Relaxed structures from a DFT study of these cases:
- HfCl4 adsorbed on a full inhibitor layer of pyridine (bound by pyridine + H* → C5H6N*; 1.4 per nm²) on amorphous TiO2 with 4.1 OH per nm²
- the reaction O-H* + HfCl4 → O-HfCl3* + HCl at a full inhibitor layer of pyridine (bound by pyridine + H* → C5H6N*; 1.4 per nm²) on amorphous TiO2 with 4.1 OH per nm²
- the reaction [C5H5N]H* + HfCl4 → [C5H5N]HfCl3* + HCl at a full inhibitor layer of pyridine (bound by pyridine + H* → C5H6N*; 1.4 per nm²) on amorphous TiO2 with 4.1 OH per nm²
- HfCl4 adsorbed on a full inhibitor layer of pyridine (bound by pyridine + H* → C5H6N*; 1.4 per nm²), less one molecule per cell, on amorphous TiO2 with 4.1 OH per nm²
- the reaction O-H* + HfCl4 → O-HfCl3* + HCl at a full inhibitor layer of pyridine (bound by pyridine + H* → C5H6N*; 1.4 per nm²), less one molecule per cell, on amorphous TiO2 with 4.1 OH per nm²
- the reaction [C5H5N]H* + HfCl4 → [C5H5N]HfCl3* + HCl at a full inhibitor layer of pyridine (bound by pyridine + H* → C5H6N*; 1.4 per nm²), less one molecule per cell, on amorphous TiO2 with 4.1 OH per nm²

They can include metastable forms and reference structures, such as a clean host or a free molecule. Learned potentials proposed many of the starting structures, and made any amorphous part.

A slab (C5Cl4H11HfNO75Ti36), relaxed in r2SCAN+rVV10 with the first 47 atoms held:
133
Lattice="13 0 0 -6.5 11.2583 0 0 0 27.5" pbc="T T F"
O 7.145 3.862 6
O -3.152 5.491 6.403
O 4.19 3.112 6.476
O 3.922 0.177 6.751
Ti 8.773 4.061 6.781
O -2.293 8.465 6.923
O 9.6 2.466 7.042
Ti 5.65 3.967 7.069
Ti -2.344 6.75 7.476
Ti 3.905 1.723 7.724
O 5.365 5.664 7.66
Ti -2.189 10.043 7.885
O -0.652 6.258 7.987
Ti 9.406 1.253 8.396
O 8.118 4.448 8.43
O 4.618 8.38 8.356
O 4.009 11.092 8.418
O 5.609 2.754 8.466
O 7.615 0.843 8.588
O 2.293 1.978 8.579
O -0.467 9.516 8.633
O -3.709 9.711 8.83
Ti 5.281 6.845 9.042
O 4.681 0.531 9.054
O -3.212 6.684 9.059
O 7.301 7.459 9.077
O 1.489 4.777 9.332
O 6.505 10.214 9.357
Ti 4.756 9.804 9.48
Ti 6.247 1.338 9.596
Ti 8.244 5.801 9.605
Ti 0.101 5.889 9.558
Ti -5.105 9.102 9.731
O 9.809 2.031 9.945
O 3.756 6.204 9.909
Ti 1.299 1.832 10.098
Ti 0.307 9.35 10.187
O 2.165 9.78 10.227
O -0.526 1.768 10.281
O 6.402 5.481 10.282
O 0.693 7.411 10.531
Ti 2.87 4.807 10.566
O -1.097 5.112 10.661
O 4.293 3.589 10.766
O 5.373 8.192 10.752
O -0.17 11.157 10.923
O 1.778 0.325 10.963
O 6.794 2.563 11.064
Ti 10.989 1.423 11.213
O 8.879 5.03 11.153
O 1.809 3.076 11.347
O -1.386 8.996 11.253
O 4.391 10.708 11.296
Ti 5.82 4.244 11.422
O -4.368 8.814 11.434
Ti -2.465 4.947 11.818
Ti 2.661 10.137 11.963
O 10.687 3.064 12.125
O 1.974 5.528 12.098
O 8.772 0.739 12.151
O 4.718 5.591 12.345
Ti 1.516 7.297 12.297
O 3.124 8.144 12.346
Ti -2.807 8.586 12.33
Ti 5.067 7.494 12.378
O 0.919 9.359 12.424
O -2.468 6.772 12.494
Ti -0.738 10.434 12.615
Ti 2.122 0.019 12.705
Ti 7.471 1.865 12.684
O -2.688 10.642 12.738
O 6.835 7.035 12.897
O 11.864 1.209 13.107
Ti 1.856 3.326 13.21
O 6.337 3.862 13.297
O 6.278 0.747 13.476
O -5.654 10.266 13.546
O 2.069 1.57 13.595
O -2.214 4.76 13.749
O 5.36 8.821 13.762
Ti -1.447 2.993 13.861
O 0.515 6.894 13.867
O -1.216 9.103 13.908
O 0.269 3.675 13.967
H 0.306 5.956 14.005
Ti 7.346 8.335 14.007
O 3.383 10.482 14.035
Ti 5.371 10.77 13.969
O 8.408 2.631 14.127
O -3.763 8.197 14.067
O 3.274 3.916 14.183
Ti 4.77 4.888 14.158
Ti -2.932 6.422 14.397
O 4.287 6.62 14.58
O 8.497 5.626 14.946
H 7.064 0.473 15.003
Ti 7.481 4.173 15.052
Ti -0.432 8.251 15.281
O 1.319 8.957 15.289
O 10.812 2.539 15.413
O -1.65 6.812 15.523
O 7.806 0.449 15.639
O 5.846 4.67 15.642
Ti 2.557 10.159 15.64
O 5.699 11.059 15.594
O 6.848 7.945 15.711
Ti 9.1 1.95 15.809
Ti 5.053 7.663 15.851
H -3.886 10.161 16.125
H 0.632 0.197 16.207
C -3.805 11.213 16.369
H 4.809 0.004 16.51
N 1.551 0.647 16.466
O 8.174 3.263 16.541
O 3.802 8.942 16.494
H 10.879 0.355 16.595
C 3.902 0.589 16.582
O 9.909 0.438 16.734
O -0.952 9.184 16.741
C 1.526 1.954 16.772
H 0.546 2.414 16.805
C 3.906 1.94 16.906
C 2.702 2.63 17.013
H 4.836 2.465 17.092
H 2.678 3.68 17.269
Cl 1.343 6.318 17.366
O 4.64 6.796 17.384
H -0.328 9.397 17.454
Hf 3.059 7.788 18.069
H 5.227 5.357 18.249
Cl 1.657 9.795 18.36
Cl 5.432 4.329 19.031
Cl 3.648 7.649 20.311

A slab (C5Cl3H10HfNO75Ti36), relaxed in r2SCAN+rVV10 with the first 47 atoms held:
131
Lattice="13 0 0 -6.5 11.2583 0 0 0 27.5" pbc="T T F"
O 7.145 3.862 6
O -3.152 5.491 6.403
O 4.19 3.112 6.476
O 3.922 0.177 6.751
Ti 8.773 4.061 6.781
O -2.293 8.465 6.923
O 9.6 2.466 7.042
Ti 5.65 3.967 7.069
Ti -2.344 6.75 7.476
Ti 3.905 1.723 7.724
O 5.365 5.664 7.66
Ti -2.189 10.043 7.885
O -0.652 6.258 7.987
Ti 9.406 1.253 8.396
O 8.118 4.448 8.43
O 4.618 8.38 8.356
O 4.009 11.092 8.418
O 5.609 2.754 8.466
O 7.615 0.843 8.588
O 2.293 1.978 8.579
O -0.467 9.516 8.633
O -3.709 9.711 8.83
Ti 5.281 6.845 9.042
O 4.681 0.531 9.054
O -3.212 6.684 9.059
O 7.301 7.459 9.077
O 1.489 4.777 9.332
O 6.505 10.214 9.357
Ti 4.756 9.804 9.48
Ti 6.247 1.338 9.596
Ti 8.244 5.801 9.605
Ti 0.101 5.889 9.558
Ti -5.105 9.102 9.731
O 9.809 2.031 9.945
O 3.756 6.204 9.909
Ti 1.299 1.832 10.098
Ti 0.307 9.35 10.187
O 2.165 9.78 10.227
O -0.526 1.768 10.281
O 6.402 5.481 10.282
O 0.693 7.411 10.531
Ti 2.87 4.807 10.566
O -1.097 5.112 10.661
O 4.293 3.589 10.766
O 5.373 8.192 10.752
O -0.17 11.157 10.923
O 1.778 0.325 10.963
O 6.795 2.562 11.061
Ti 10.988 1.423 11.213
O 8.88 5.031 11.153
O -1.387 8.996 11.25
O 4.392 10.709 11.295
O 1.81 3.073 11.35
Ti 5.821 4.244 11.421
O -4.367 8.811 11.429
Ti -2.465 4.95 11.82
Ti 2.663 10.137 11.963
O 10.689 3.066 12.126
O 1.973 5.529 12.096
O 8.774 0.74 12.151
O 4.719 5.586 12.346
Ti 1.515 7.297 12.296
O 3.122 8.143 12.346
Ti -2.807 8.587 12.33
Ti 5.071 7.495 12.38
O 0.918 9.362 12.425
O -2.468 6.774 12.496
Ti -0.739 10.434 12.612
Ti 2.121 0.022 12.707
Ti 7.469 1.866 12.683
O -2.688 10.646 12.736
O 6.832 7.025 12.91
O 11.863 1.21 13.108
Ti 1.857 3.326 13.212
O 6.345 3.857 13.292
O 6.279 0.748 13.476
O 2.073 1.571 13.6
O -5.647 10.268 13.555
O 5.366 8.828 13.739
O -2.213 4.763 13.75
Ti -1.448 2.996 13.86
O 0.511 6.899 13.868
O -1.226 9.098 13.899
O 0.269 3.674 13.972
H 0.307 5.96 14.01
Ti 7.334 8.33 14.022
O 3.387 10.479 14.039
Ti 5.374 10.771 13.969
O 8.414 2.628 14.125
O -3.771 8.194 14.066
O 3.274 3.917 14.184
Ti 4.771 4.889 14.158
Ti -2.935 6.427 14.398
O 4.288 6.616 14.583
H 7.068 0.467 15.001
Ti 7.485 4.167 15.045
O 8.5 5.622 14.951
Ti -0.439 8.26 15.279
O 1.313 8.96 15.29
O 10.814 2.541 15.415
O -1.655 6.821 15.528
O 7.809 0.446 15.639
O 5.847 4.652 15.64
Ti 2.562 10.152 15.645
O 5.705 11.059 15.594
O 6.834 7.942 15.724
Ti 9.102 1.944 15.803
Ti 5.04 7.63 15.891
H 0.629 0.2 16.196
H -3.854 10.202 16.182
C 2.698 0.001 16.412
N 1.538 0.671 16.468
O 8.17 3.253 16.54
O 3.794 8.927 16.502
H 4.807 0.097 16.601
H 10.884 0.349 16.588
C 3.887 0.664 16.644
O 9.914 0.434 16.731
C 1.478 1.983 16.743
H 0.489 2.424 16.739
O -0.965 9.218 16.725
C 3.854 2.024 16.935
C 2.635 2.69 16.991
H 4.774 2.57 17.11
H 2.578 3.75 17.201
Cl 1.295 6.329 17.347
O 4.6 6.769 17.397
H -0.33 9.425 17.431
Hf 3.039 7.763 18.069
Cl 1.651 9.795 18.36
Cl 3.571 7.601 20.332

A slab (C5Cl4H11HfNO75Ti36), relaxed in r2SCAN+rVV10 with the first 47 atoms held:
133
Lattice="13 0 0 -6.5 11.2583 0 0 0 27.5" pbc="T T F"
O 7.145 3.862 6
O -3.152 5.491 6.403
O 4.19 3.112 6.476
O 3.922 0.177 6.751
Ti 8.773 4.061 6.781
O -2.293 8.465 6.923
O 9.6 2.466 7.042
Ti 5.65 3.967 7.069
Ti -2.344 6.75 7.476
Ti 3.905 1.723 7.724
O 5.365 5.664 7.66
Ti -2.189 10.043 7.885
O -0.652 6.258 7.987
Ti 9.406 1.253 8.396
O 8.118 4.448 8.43
O 4.618 8.38 8.356
O 4.009 11.092 8.418
O 5.609 2.754 8.466
O 7.615 0.843 8.588
O 2.293 1.978 8.579
O -0.467 9.516 8.633
O -3.709 9.711 8.83
Ti 5.281 6.845 9.042
O 4.681 0.531 9.054
O -3.212 6.684 9.059
O 7.301 7.459 9.077
O 1.489 4.777 9.332
O 6.505 10.214 9.357
Ti 4.756 9.804 9.48
Ti 6.247 1.338 9.596
Ti 8.244 5.801 9.605
Ti 0.101 5.889 9.558
Ti -5.105 9.102 9.731
O 9.809 2.031 9.945
O 3.756 6.204 9.909
Ti 1.299 1.832 10.098
Ti 0.307 9.35 10.187
O 2.165 9.78 10.227
O -0.526 1.768 10.281
O 6.402 5.481 10.282
O 0.693 7.411 10.531
Ti 2.87 4.807 10.566
O -1.097 5.112 10.661
O 4.293 3.589 10.766
O 5.373 8.192 10.752
O -0.17 11.157 10.923
O 1.778 0.325 10.963
O 6.785 2.58 11.05
Ti 10.984 1.404 11.196
O 8.906 5.042 11.16
O -1.387 8.988 11.259
O 4.38 10.721 11.268
O 1.813 3.071 11.359
Ti 5.807 4.261 11.444
O -4.354 8.757 11.407
Ti -2.449 4.959 11.836
Ti 2.652 10.146 11.969
O 8.754 0.746 12.14
O 10.751 3.061 12.123
O 1.967 5.534 12.085
Ti 1.504 7.294 12.302
Ti -2.823 8.552 12.341
O 4.709 5.607 12.399
Ti 5.062 7.545 12.378
O 3.117 8.148 12.366
O 0.923 9.379 12.44
O -2.383 6.74 12.545
Ti -0.772 10.419 12.598
Ti 7.438 1.872 12.67
O -2.725 10.595 12.727
Ti -4.407 11.249 12.718
O 6.791 7.011 12.977
O 11.821 1.172 13.162
Ti 1.84 3.28 13.221
O 6.385 3.836 13.294
O 6.216 0.775 13.426
O -5.684 10.254 13.533
O 2.043 1.545 13.607
O 5.368 8.9 13.641
O -2.27 4.697 13.805
O 0.468 6.905 13.832
Ti -1.49 2.977 13.86
O 0.192 3.615 13.948
O -1.225 9.112 13.896
H 0.232 5.973 13.958
O -3.819 8.094 14.018
O 3.421 10.525 14.042
O 8.447 2.573 14.139
Ti 7.258 8.302 14.117
Ti 5.406 10.786 14.068
O 3.25 3.897 14.158
Ti 4.699 4.963 14.199
Ti -2.939 6.418 14.437
O 4.134 6.576 14.785
H 6.947 0.378 14.891
Ti 7.448 4.163 15.011
O 8.543 5.558 15.039
Ti -0.474 8.318 15.328
O 1.298 8.824 15.435
O 7.683 0.321 15.535
O 10.732 2.424 15.535
O 5.876 4.758 15.615
O -1.649 6.835 15.558
Ti 2.613 10.015 15.622
O 6.634 7.774 15.714
O 5.923 11.169 15.692
Ti 8.842 1.795 15.826
Ti 4.903 7.482 16.209
H 3.591 0.516 16.297
H 11.306 2.216 16.325
O 3.907 8.978 16.3
Cl -4.277 9.819 16.4
O 7.944 3.105 16.535
C 3.363 1.508 16.657
O -1.053 9.293 16.724
N 2.055 1.819 16.769
O 9.571 0.279 16.879
H 5.405 2.026 16.975
C 4.376 2.359 17.04
H -1.977 9.351 17.006
C 1.76 3.073 17.16
H 0.711 3.325 17.217
Hf 0.604 0.013 17.442
H 10.416 0.291 17.358
C 4.054 3.612 17.54
C 2.72 3.991 17.543
O 4.695 6.593 17.77
H 4.816 4.296 17.883
H 2.422 4.978 17.871
Cl -1.023 1.775 18.14
Cl 5.869 9.521 18.495
H 4.811 7.049 18.612
Cl 1.849 0.344 19.443

A slab (C5Cl3H10HfNO75Ti36), relaxed in r2SCAN+rVV10 with the first 47 atoms held:
131
Lattice="13 0 0 -6.5 11.2583 0 0 0 27.5" pbc="T T F"
O 7.145 3.862 6
O -3.152 5.491 6.403
O 4.19 3.112 6.476
O 3.922 0.177 6.751
Ti 8.773 4.061 6.781
O -2.293 8.465 6.923
O 9.6 2.466 7.042
Ti 5.65 3.967 7.069
Ti -2.344 6.75 7.476
Ti 3.905 1.723 7.724
O 5.365 5.664 7.66
Ti -2.189 10.043 7.885
O -0.652 6.258 7.987
Ti 9.406 1.253 8.396
O 8.118 4.448 8.43
O 4.618 8.38 8.356
O 4.009 11.092 8.418
O 5.609 2.754 8.466
O 7.615 0.843 8.588
O 2.293 1.978 8.579
O -0.467 9.516 8.633
O -3.709 9.711 8.83
Ti 5.281 6.845 9.042
O 4.681 0.531 9.054
O -3.212 6.684 9.059
O 7.301 7.459 9.077
O 1.489 4.777 9.332
O 6.505 10.214 9.357
Ti 4.756 9.804 9.48
Ti 6.247 1.338 9.596
Ti 8.244 5.801 9.605
Ti 0.101 5.889 9.558
Ti -5.105 9.102 9.731
O 9.809 2.031 9.945
O 3.756 6.204 9.909
Ti 1.299 1.832 10.098
Ti 0.307 9.35 10.187
O 2.165 9.78 10.227
O -0.526 1.768 10.281
O 6.402 5.481 10.282
O 0.693 7.411 10.531
Ti 2.87 4.807 10.566
O -1.097 5.112 10.661
O 4.293 3.589 10.766
O 5.373 8.192 10.752
O -0.17 11.157 10.923
O 1.778 0.325 10.963
O 6.792 2.591 11.053
Ti 10.99 1.411 11.195
O 8.914 5.038 11.154
O 1.801 3.08 11.349
O -1.367 8.975 11.319
O 4.384 10.721 11.256
Ti 5.8 4.272 11.448
O -4.416 8.724 11.429
Ti -2.444 4.938 11.842
Ti 2.675 10.122 11.955
O 1.956 5.524 12.102
O 8.787 0.709 12.169
O 10.712 3.037 12.157
Ti 1.515 7.303 12.298
Ti -2.872 8.558 12.313
O 4.677 5.614 12.36
Ti 5.088 7.528 12.38
O 3.133 8.146 12.371
O 0.943 9.357 12.433
O -2.429 6.756 12.528
Ti 7.467 1.849 12.643
Ti -0.752 10.404 12.634
Ti 2.159 0.092 12.733
O -2.711 10.556 12.751
O 6.813 6.993 12.975
O 11.948 1.157 13.096
Ti 1.879 3.396 13.224
O 6.321 3.929 13.31
O 6.221 0.788 13.402
O 5.499 9.007 13.483
O 2.208 1.65 13.593
O -5.54 10.352 13.657
O -2.182 4.74 13.794
O 0.479 6.925 13.847
Ti -1.457 2.975 13.886
O 0.27 3.627 13.977
H 0.22 5.997 13.961
Ti 7.338 8.356 14.011
Ti 5.446 10.829 14.021
O 8.351 2.616 14.101
O -3.737 8.192 14.054
O -1.05 9.304 14.114
O 3.544 10.514 14.082
O 3.247 4.058 14.233
Ti 4.775 4.988 14.19
Ti -2.898 6.43 14.429
H 7.151 0.36 14.728
O 4.389 6.73 14.656
Ti 7.492 4.167 15.023
O 8.555 5.603 14.995
O 10.717 2.342 15.334
O 7.839 0.311 15.421
Ti -0.321 8.272 15.385
O -1.613 6.869 15.541
O 1.473 8.782 15.463
H -1.445 11.207 15.551
O 5.884 4.684 15.671
O 6.777 8.01 15.67
Ti 2.713 10.034 15.68
O 5.926 11.189 15.725
Ti 9.01 1.831 15.794
H -3.848 10.793 15.771
C 4.455 0.638 16.124
Ti 5.048 7.589 16.148
C 3.103 0.402 16.24
O 4.055 9.059 16.446
O 8.12 3.176 16.51
C 5.008 1.718 16.795
H 6.074 1.903 16.768
O 9.548 0.316 16.944
N 2.289 1.182 16.975
O -0.797 9.043 16.952
Hf 0.192 0.334 17.444
H 5.402 5.654 17.422
H -1.607 8.859 17.439
C 4.17 2.55 17.521
H 10.226 0.241 17.648
C 2.822 2.256 17.586
O 4.964 6.504 17.58
Cl -0.318 2.625 17.822
H 2.135 2.873 18.146
H 4.551 3.412 18.053
Cl -4.971 9.744 18.142
Cl 5.086 10.988 19.11
